Relaxed crystal structures

Bi2Sn2S5 (P-3m1), relaxed in r2SCAN+rVV10:
{"group": "P-3m1", "cell": {"a": 4.047, "c": 16.063}, "sites": [["Bi", "2c", 0, 0, 0.3269], ["Sn", "2d", "1/3", "2/3", 0.1063], ["S", "1a", 0, 0, 0], ["S", "2d", "1/3", "2/3", 0.4142], ["S", "2d", "1/3", "2/3", 0.79]]}

Na2Sn2S3 (C2/m), relaxed in r2SCAN+rVV10:
{"group": "C2/m", "cell": {"a": 13.269, "b": 3.778, "c": 7.247, "beta": 98.32}, "sites": [["Na", "4i", 0.3689, 0, 0.114], ["Sn", "4i", 0.1152, 0, 0.3334], ["S", "2a", 0, 0, 0], ["S", "4i", 0.2655, 0, 0.7447]]}

Na2Sn2S3 (P-1), no spin, relaxed in r2SCAN+rVV10:
{"group": "P-1", "cell": {"a": 6.877, "b": 3.778, "c": 7.227, "alpha": 88.06, "beta": 97.45, "gamma": 74.88}, "sites": [["Na", "2i", 0.738, 0.6212, 0.115], ["Sn", "2i", 0.2303, 0.8566, 0.334], ["S", "1a", 0, 0, 0], ["S", "2i", 0.5317, 0.7524, 0.7451]]}

Bi2Sn2Te2S3 (P-3m1), relaxed in r2SCAN+rVV10:
{"group": "P-3m1", "cell": {"a": 4.193, "c": 16.81}, "sites": [["Bi", "2c", 0, 0, 0.2983], ["Sn", "2d", "1/3", "2/3", 0.0969], ["Te", "2d", "1/3", "2/3", 0.4055], ["S", "1a", 0, 0, 0], ["S", "2d", "1/3", "2/3", 0.8081]]}
